Relaxed structures from a DFT study of one Fe atom on free-standing monolayer 1T-ZrS2 with one S vacancy in the upper face

They can include metastable forms and reference structures, such as a clean host or a free molecule. Learned potentials proposed many of the starting structures, and made any amorphous part.

A slab (FeS31Zr16), relaxed in r2SCAN+rVV10:
48
Lattice="14.7135 0 0 -7.3568 12.7423 0 0 0 17" pbc="T T F"
S 5.424 11.629 6.865
S 0.039 2.115 7.022
S 10.875 2.179 6.985
S 7.322 8.332 6.985
S -5.508 11.722 7.022
S 3.784 2.187 7.07
S -1.868 5.296 7.115
S 1.869 5.298 7.145
S -3.706 8.48 7.115
S -0.01 8.492 7.109
S 3.657 8.462 7.107
S -1.836 11.716 7.145
S 1.798 11.682 7.107
S 7.32 2.143 7.184
S 5.513 5.271 7.184
S 9.165 5.294 7.166
Zr 12.786 1.098 8.17
Zr 7.342 10.528 8.169
Zr 2.023 1.171 8.323
Zr 9.199 1.052 8.549
Zr -0.016 4.255 8.527
Zr -1.848 7.43 8.536
Zr 5.508 7.444 8.549
Zr -3.682 10.605 8.527
Zr 3.691 10.628 8.493
Zr 11.006 4.246 8.592
Zr 1.83 7.446 8.564
Zr 9.178 7.412 8.592
Zr 0.005 10.608 8.564
Zr 5.589 1.039 8.659
Zr 7.343 4.242 8.677
Zr 3.692 4.324 8.659
S 3.565 0.017 9.947
S 12.894 3.021 9.872
S 1.795 3.082 9.947
S 9.061 9.66 9.872
S 11.083 0.052 9.965
S 9.216 3.162 10.045
S -0.03 6.337 9.984
S 7.344 6.404 10.045
S 11.027 6.369 10.019
S -1.886 9.552 9.984
S 1.867 9.575 9.993
S 5.584 9.575 9.965
S 5.503 3.179 10.09
S 3.651 6.401 10.069
Fe 5.782 11.835 10.135
S 0.01 12.707 10.069

A slab (FeS31Zr16), relaxed in r2SCAN+rVV10:
48
Lattice="14.7135 0 0 -7.3568 12.7423 0 0 0 17" pbc="T T F"
S -5.36 11.737 6.828
S 5.356 11.737 6.828
S 7.355 8.223 6.919
S -0.002 2.109 7.118
S -3.676 8.44 7.13
S 3.671 8.439 7.13
S 3.755 2.143 7.163
S 10.954 2.143 7.162
S -1.865 5.263 7.215
S 1.861 5.263 7.215
S -0.002 8.478 7.171
S -1.777 11.737 7.158
S 1.772 11.736 7.157
S 7.354 2.142 7.296
S 5.525 5.247 7.26
S 9.184 5.246 7.26
Zr 7.355 10.578 7.814
Zr 1.902 1.039 8.405
Zr 12.807 1.039 8.404
Zr -3.647 10.608 8.442
Zr 3.643 10.608 8.44
Zr -0.002 4.201 8.636
Zr -1.842 7.396 8.608
Zr 1.837 7.396 8.608
Zr 5.536 7.441 8.583
Zr 9.173 7.441 8.582
Zr -0.002 10.59 8.63
Zr 5.528 1.047 8.707
Zr 9.181 1.047 8.707
Zr 3.684 4.246 8.711
Zr 11.025 4.246 8.711
Zr 7.354 4.242 8.776
S 5.702 9.77 9.778
S 9.007 9.769 9.779
S 1.801 3.03 10.023
S 12.908 3.03 10.022
S -1.908 9.572 9.997
S 1.904 9.573 9.997
S -3.806 12.673 9.984
S 3.802 12.673 9.982
S -0.002 6.341 10.055
S 3.699 6.406 10.09
S 11.01 6.406 10.09
S 7.355 6.454 10.089
Fe 7.355 11.596 10.123
S -0.002 12.691 10.141
S 5.496 3.159 10.172
S 9.213 3.158 10.172

A slab (FeS31Zr16), relaxed in r2SCAN+rVV10:
48
Lattice="14.7135 0 0 -7.3568 12.7423 0 0 0 17" pbc="T T F"
Fe 12.827 3.259 6.734
S 3.813 2.22 7.111
S 10.888 2.164 7.08
S -0.035 2.075 7.208
S -1.845 5.412 7.228
S 7.356 8.307 7.15
S 7.352 2.152 7.301
S 1.832 5.313 7.287
S 5.527 5.296 7.323
S 9.188 5.291 7.311
S -3.682 8.474 7.311
S -0.008 8.504 7.289
S 3.687 8.498 7.318
S -5.591 11.705 7.296
S -1.828 11.691 7.279
S 1.85 11.679 7.302
S 5.592 11.758 7.392
Zr 2.093 1.221 8.401
Zr 7.367 10.284 8.458
Zr 12.608 1.239 8.584
Zr -0.043 4.222 8.724
Zr 1.817 7.435 8.713
Zr -3.674 10.614 8.697
Zr 0.017 10.627 8.715
Zr 5.609 1.058 8.759
Zr 9.162 1.081 8.768
Zr 7.369 4.238 8.81
Zr 11.044 4.248 8.752
Zr 3.685 4.324 8.766
Zr 9.267 7.329 8.802
Zr -1.83 7.444 8.78
Zr 5.469 7.364 8.781
Zr 3.678 10.626 8.76
S 3.581 0.071 10.052
S 1.825 3.059 10.073
S 5.602 9.584 10.114
S 9.127 9.598 10.1
S 7.358 0 10.235
S 11.045 0.031 10.16
S 12.902 3.132 10.235
S 5.491 3.173 10.198
S 9.193 3.186 10.216
S 0.001 6.358 10.178
S 3.648 6.37 10.246
S 7.356 6.371 10.216
S -1.868 9.584 10.172
S 1.839 9.567 10.184
S -3.654 6.366 10.267

A slab (FeS31Zr16), relaxed in r2SCAN+rVV10:
48
Lattice="14.7135 0 0 -7.3568 12.7423 0 0 0 17" pbc="T T F"
S 0.053 2.174 6.938
S 10.825 2.234 6.924
S 7.345 8.262 6.924
S -5.45 11.706 6.937
S 3.746 2.166 7.069
S -1.868 5.313 7.068
S 1.878 5.312 7.11
S 9.144 5.282 7.119
S -3.691 8.472 7.067
S 0.007 8.501 7.081
S 3.66 8.478 7.105
S -1.819 11.716 7.11
S 1.813 11.676 7.105
S 5.488 11.666 7.116
S 7.306 2.135 7.161
S 5.5 5.263 7.161
Zr 12.767 1.27 8.088
Zr 7.482 10.425 8.088
Zr 1.954 1.131 8.308
Zr 9.178 1.063 8.533
Zr -0.008 4.283 8.493
Zr 10.989 4.284 8.55
Zr -1.846 7.431 8.481
Zr 1.823 7.429 8.546
Zr 5.508 7.42 8.533
Zr 9.202 7.379 8.549
Zr -3.654 10.597 8.492
Zr -0.013 10.61 8.546
Zr 5.554 1.046 8.637
Zr 7.333 4.236 8.647
Zr 3.68 4.29 8.637
Zr 3.604 10.578 8.551
Fe 5.812 11.853 9.693
S 12.886 3.079 9.845
S 9.108 9.624 9.845
S 11.113 0.092 9.912
S 1.763 3.074 9.914
S 5.634 9.582 9.912
S -3.816 12.735 9.914
S 9.209 3.171 10.014
S -0.033 6.344 9.958
S -3.672 6.378 10
S 3.654 6.393 10.041
S 7.349 6.393 10.014
S -1.882 9.545 9.958
S 1.824 9.551 10.024
S 0.005 12.714 10.041
S 5.491 3.173 10.076

A slab (FeS31Zr16), relaxed in r2SCAN+rVV10:
48
Lattice="14.7135 0 0 -7.3568 12.7423 0 0 0 17" pbc="T T F"
Fe -0.002 0.001 6.876
S -0.002 2.195 7.028
S 3.791 2.191 7.003
S 10.917 2.192 7.001
S 7.355 8.363 7.002
S -5.459 11.647 7.028
S 5.455 11.647 7.027
S 7.354 2.145 7.191
S -1.852 5.324 7.175
S 1.847 5.324 7.175
S 5.532 5.3 7.191
S 9.177 5.3 7.19
S -3.674 8.48 7.175
S -0.002 8.496 7.162
S 3.669 8.48 7.175
S -1.824 11.684 7.175
S 1.82 11.684 7.174
Zr 2.056 1.189 8.323
Zr 12.653 1.189 8.321
Zr 7.354 10.367 8.323
Zr 5.574 1.054 8.638
Zr 9.136 1.055 8.637
Zr -0.002 4.265 8.612
Zr 3.698 4.303 8.638
Zr 11.011 4.303 8.637
Zr -1.842 7.435 8.606
Zr 1.837 7.435 8.607
Zr 5.478 7.388 8.637
Zr 9.229 7.387 8.636
Zr -3.667 10.612 8.613
Zr -0.001 10.62 8.606
Zr 3.664 10.613 8.611
Zr 7.354 4.248 8.686
S 3.591 0.042 9.97
S 11.12 0.043 9.968
S 1.829 3.091 9.97
S 12.88 3.091 9.968
S 5.594 9.612 9.969
S 9.115 9.612 9.969
S 5.501 3.179 10.077
S 9.208 3.179 10.077
S -0.002 6.342 10.059
S -3.677 6.375 10.123
S 3.673 6.375 10.124
S 7.355 6.389 10.076
S -1.867 9.573 10.059
S 1.864 9.574 10.059
S -0.002 12.739 10.123

A slab (FeS31Zr16), relaxed in r2SCAN+rVV10:
48
Lattice="14.7135 0 0 -7.3568 12.7423 0 0 0 17" pbc="T T F"
S 3.871 2.257 6.927
S 10.838 2.257 6.927
S -5.51 11.623 6.945
S 5.506 11.622 6.944
S -0.002 2.172 7.112
S 7.354 2.188 7.123
S -1.848 5.343 7.104
S 1.844 5.343 7.104
S 7.355 8.423 7.068
S -3.699 8.473 7.11
S -0.002 8.498 7.079
S 3.695 8.472 7.11
S -1.828 11.715 7.07
S 1.823 11.715 7.07
S 5.548 5.355 7.16
S 9.161 5.355 7.159
Zr 2.064 1.064 8.094
Zr 12.646 1.064 8.093
Zr 7.355 10.488 8.313
Zr 3.684 4.271 8.532
Zr 11.025 4.271 8.532
Zr -1.838 7.459 8.544
Zr 1.833 7.459 8.544
Zr -3.648 10.617 8.496
Zr -0.002 10.635 8.482
Zr 3.644 10.617 8.495
Zr 5.566 1.093 8.554
Zr 9.142 1.093 8.554
Zr -0.002 4.341 8.551
Zr 7.354 4.282 8.647
Zr 5.48 7.416 8.635
Zr 9.229 7.416 8.635
Fe -0.002 1.802 9.705
S 3.574 0.053 9.848
S 11.136 0.053 9.846
S 1.877 3.086 9.917
S 12.832 3.085 9.916
S -5.579 9.683 9.916
S 5.574 9.684 9.916
S 7.355 0.001 10.004
S 5.494 3.192 10.016
S 9.215 3.192 10.015
S -3.651 6.392 10.04
S -0.002 6.4 10.021
S 3.647 6.392 10.04
S -1.849 9.608 9.959
S 1.845 9.608 9.959
S 7.354 6.41 10.073

A slab (FeS31Zr16), relaxed in r2SCAN+rVV10:
48
Lattice="14.7135 0 0 -7.3568 12.7423 0 0 0 17" pbc="T T F"
S -1.811 5.263 6.733
S 0.068 2.049 6.767
S 3.682 2.106 6.841
S 7.383 2.103 6.817
S 11.081 2.092 6.822
S 1.876 5.287 6.783
S 5.553 5.284 6.764
S 9.223 5.323 6.828
S 0.037 8.47 6.784
S 3.738 8.486 6.801
S 1.891 11.682 6.753
S -3.644 8.551 6.901
S 7.38 8.59 6.948
S -1.869 11.598 6.887
S 5.668 11.605 6.927
Zr 5.547 1.042 8.243
Zr 0.03 4.217 8.247
Zr 11.057 4.22 8.218
Zr 3.716 4.263 8.23
Zr -1.75 7.296 8.2
Zr 5.512 7.329 8.241
Zr 1.878 7.394 8.189
Zr 0.12 10.601 8.22
Zr 3.644 10.626 8.234
Zr 9.241 1.057 8.288
Zr 12.952 1.062 8.276
Zr 7.378 4.213 8.283
Zr 9.234 7.403 8.304
Zr 1.855 1.355 8.416
Zr -3.357 10.419 8.543
Zr 7.128 10.454 8.599
S -3.747 12.693 9.61
S 5.549 3.153 9.698
S 9.228 3.173 9.711
S -3.623 6.339 9.689
S 0.056 6.344 9.688
S 7.378 6.342 9.72
S 3.693 6.364 9.698
S 1.881 9.516 9.677
S -5.467 9.609 9.705
S 0.029 12.712 9.683
S 3.714 12.726 9.713
S 12.824 3.217 9.772
S -7.262 12.724 9.791
S 1.913 3.309 9.918
S -1.64 9.439 9.851
S 5.402 9.463 9.888
Fe -0.004 2.176 10.267

A slab (FeS31Zr16), relaxed in r2SCAN+rVV10:
48
Lattice="14.7135 0 0 -7.3568 12.7423 0 0 0 17" pbc="T T F"
S -0.016 2.193 6.825
S 3.776 2.174 7.072
S 10.906 2.174 7.072
S -5.556 11.583 7.075
S 5.525 11.583 7.075
S 7.341 2.108 7.227
S -1.89 5.296 7.16
S 1.858 5.296 7.16
S -3.728 8.42 7.218
S 3.696 8.42 7.218
S 7.341 8.353 7.179
S -0.016 8.456 7.187
S -1.853 11.656 7.177
S 1.822 11.656 7.177
S 5.53 5.286 7.26
S 9.152 5.286 7.26
Zr 1.823 1.07 8.229
Zr 12.859 1.07 8.229
Zr 7.341 10.413 8.429
Zr -0.016 4.16 8.529
Zr 5.499 1.029 8.643
Zr 9.182 1.029 8.643
Zr 3.634 4.175 8.619
Zr 11.048 4.175 8.618
Zr -1.845 7.376 8.622
Zr 1.813 7.376 8.622
Zr -3.691 10.594 8.595
Zr -0.016 10.574 8.614
Zr 3.659 10.594 8.595
Zr 7.341 4.203 8.727
Zr 5.454 7.342 8.732
Zr 9.227 7.342 8.732
S 3.502 0.015 9.927
S 11.18 0.015 9.927
S 1.818 3.047 10.005
S 12.864 3.047 10.005
S -0.016 6.267 10.039
S -1.871 9.539 10.045
S 1.839 9.539 10.045
S 5.561 9.602 10.031
S 9.121 9.602 10.031
S 5.467 3.123 10.106
S 9.215 3.123 10.105
S -3.652 6.324 10.118
S 3.621 6.324 10.118
S -0.016 12.698 10.066
Fe -0.016 1.688 10.175
S 7.341 6.331 10.161

A slab (FeS31Zr16), relaxed in r2SCAN+rVV10:
48
Lattice="14.7135 0 0 -7.3568 12.7423 0 0 0 17" pbc="T T F"
S -5.455 11.667 6.823
S -0.094 2.174 7.073
S 3.782 2.217 7.073
S 7.348 8.394 7.073
S 5.447 11.771 7.073
S 10.915 2.216 7.181
S -1.917 5.337 7.217
S 1.823 5.343 7.174
S 5.51 5.337 7.227
S -3.703 8.489 7.156
S -0.029 8.535 7.184
S 3.661 8.526 7.174
S -1.827 11.739 7.155
S 1.796 11.769 7.217
S 7.355 2.18 7.262
S 9.166 5.318 7.262
Zr 1.846 1.078 8.226
Zr 7.367 10.639 8.226
Zr 12.702 1.185 8.432
Zr -3.744 10.68 8.52
Zr 5.444 1.093 8.62
Zr -0.015 4.284 8.595
Zr 3.654 4.28 8.642
Zr -1.878 7.49 8.617
Zr 1.808 7.474 8.611
Zr 5.496 7.472 8.642
Zr 9.152 7.516 8.621
Zr 3.659 10.649 8.594
Zr -0.049 10.658 8.617
Zr 9.098 1.088 8.734
Zr 7.322 4.29 8.728
Zr 10.984 4.354 8.734
S 1.776 3.06 9.926
S 5.615 9.709 9.926
S 11.107 0.048 10.032
S 3.553 0.081 10.001
S 12.888 3.134 10.032
S -0.019 6.388 10.042
S -1.926 9.63 10.035
S 1.835 9.6 10.042
S 9.083 9.659 10.001
S 7.297 0.006 10.117
S 5.448 3.207 10.107
S 3.643 6.415 10.065
S -3.693 6.454 10.117
S 7.323 6.455 10.107
S 9.165 3.227 10.163
Fe -5.901 11.925 10.177
